Relaxed point defects in CoZr4As6O24 (R-3)

Each is one defect in a periodic cell, named by the atoms that it adds and removes. Nearby atoms may have rearranged, and its site needn't be the most stable one. Unless it was free, the lattice is the bulk crystal's, which may come from another functional.

One O vacancy (As24Co4O95Zr16, net moment 12 μB), relaxed in r2SCAN+U:
139
Lattice="-9.2569 -5.3386 7.2376 9.2646 -5.3522 -14.4753 -13.9043 -13.34 28.9309" pbc="T T T"
O 6.355 -7.912 -9.181
Zr 4.624 -8.017 -8.076
O 2.922 -8.052 -6.869
O 0.966 -9.498 -5.672
As 1.957 -8.12 -5.524
O 0.987 -6.785 -5.282
Zr 0.008 -10.688 -4.108
O 2.917 -8.246 -4.145
O 1.742 -10.557 -3.079
O -0.979 -9.353 -2.999
O -0.764 -6.928 -1.915
O 1.75 -5.271 -1.917
As 2.659 -10.585 -1.669
As -1.422 -8.439 -1.646
O -3.119 -8.265 -1.569
Zr 0.002 -5.362 -0.831
O -0.822 -12.155 -0.405
O 1.685 -10.532 -0.339
O -0.951 -9.207 -0.262
Co -4.6 -8.028 0.002
O -3.808 -11.83 0.326
O -1.747 -5.402 0.313
O 0.876 -6.813 0.382
Zr -0.002 -10.733 0.894
O -3.69 -6.835 1.548
O -4.095 -9.44 1.568
As -3.392 -10.989 1.692
As -2.701 -5.45 1.667
O 0.997 -12.206 1.815
O -3.682 -4.124 1.902
O -1.758 -10.838 1.968
O -4 -11.797 3.043
O -1.712 -5.537 3.03
O -3.594 -14.744 3.06
Zr -4.64 -8.015 3.137
Zr -4.616 -13.376 4.098
O -2.922 -7.812 4.141
O -5.301 -9.588 4.194
O -5.636 -6.632 4.177
O -0.78 -12.201 5.289
O -5.42 -4.224 5.316
As -1.408 -13.73 5.491
As -1.958 -7.884 5.524
As -6.09 -5.736 5.536
O -3.102 -13.599 5.64
As -5.87 -10.408 5.555
O -5.53 -14.602 5.661
O -5.162 -11.958 5.681
O -7.772 -5.575 5.66
O -5.439 -9.558 6.911
O -2.938 -7.954 6.859
O -5.561 -6.553 6.883
Co -4.617 -13.346 7.234
Co -9.231 -5.329 7.222
O -8.445 -9.169 7.575
O -3.739 -4.122 7.583
Zr -4.638 -8.002 8.055
O -4.107 -14.753 8.8
O -6.152 -13.098 8.823
O -3.682 -12.151 8.79
O -8.714 -6.756 8.785
As -8.01 -8.303 8.919
As -3.397 -16.293 8.965
As -7.848 -12.968 8.962
O -8.487 -14.485 9.21
O -3.659 -9.439 9.171
O -6.371 -8.116 9.16
O -8.249 -12.071 10.333
O -8.577 -9.11 10.286
O -3.915 -17.054 10.364
Zr -4.651 -13.3 10.37
Zr -9.282 -10.668 11.326
O -5.333 -14.845 11.434
O -5.614 -11.841 11.379
O -9.972 -6.922 11.351
O -7.528 -15.875 12.539
O -10.214 -14.535 12.543
O -5.502 -9.496 12.708
As -10.527 -7.692 12.745
As -5.889 -15.706 12.778
As -6.092 -11.061 12.793
O -5.202 -17.26 12.876
O -10.259 -11.82 12.9
O -7.781 -10.926 12.894
O -9.799 -9.227 12.875
Zr -9.263 -15.993 13.635
O -10.126 -19.883 14.07
O -5.435 -14.887 14.147
Co -9.257 -10.633 14.458
O -8.353 -17.465 14.807
O -10.99 -16.058 14.807
O -8.445 -14.494 14.822
O -8.254 -9.506 15.923
O -6.128 -18.425 16.026
O -8.718 -12.092 16.032
O -10.762 -10.417 16.012
As -7.818 -18.276 16.149
As -11.944 -16.108 16.161
As -8.017 -13.629 16.17
As -12.448 -10.275 16.157
O -8.472 -19.794 16.368
O -13.107 -11.788 16.39
O -8.224 -17.397 17.529
O -10.957 -16.221 17.524
O -8.584 -14.447 17.532
Zr -9.175 -10.562 17.512
Zr -9.249 -16.022 18.56
O -9.877 -12.177 18.586
O -10.246 -9.242 18.586
O -12.204 -18.459 18.65
O -12.09 -13.196 19.703
O -10.248 -19.89 19.774
As -10.42 -12.997 19.933
As -11.221 -18.561 20.017
O -14.974 -11.99 19.968
O -10.235 -17.173 20.146
O -9.78 -14.561 20.099
Zr -13.713 -13.326 20.821
O -14.818 -17.254 21.343
O -10.103 -12.163 21.325
O -12.178 -18.608 21.37
O -13.04 -14.764 22.105
O -13.171 -11.856 22.133
Zr -13.898 -18.694 22.551
As -16.411 -13.426 23.055
O -10.796 -15.776 23.263
As -12.476 -15.603 23.439
O -15.632 -18.794 23.643
O -13.161 -17.105 23.637
O -15.517 -13.526 24.58
O -12.844 -14.708 24.807
O -16.766 -15.777 25.842
Zr -13.976 -13.328 25.757
O -14.84 -17.233 26.999
As -15.82 -15.906 27.227
O -14.862 -14.505 27.366
O -16.802 -15.977 28.562
Zr -18.515 -15.987 29.74
O -20.273 -16.098 30.808
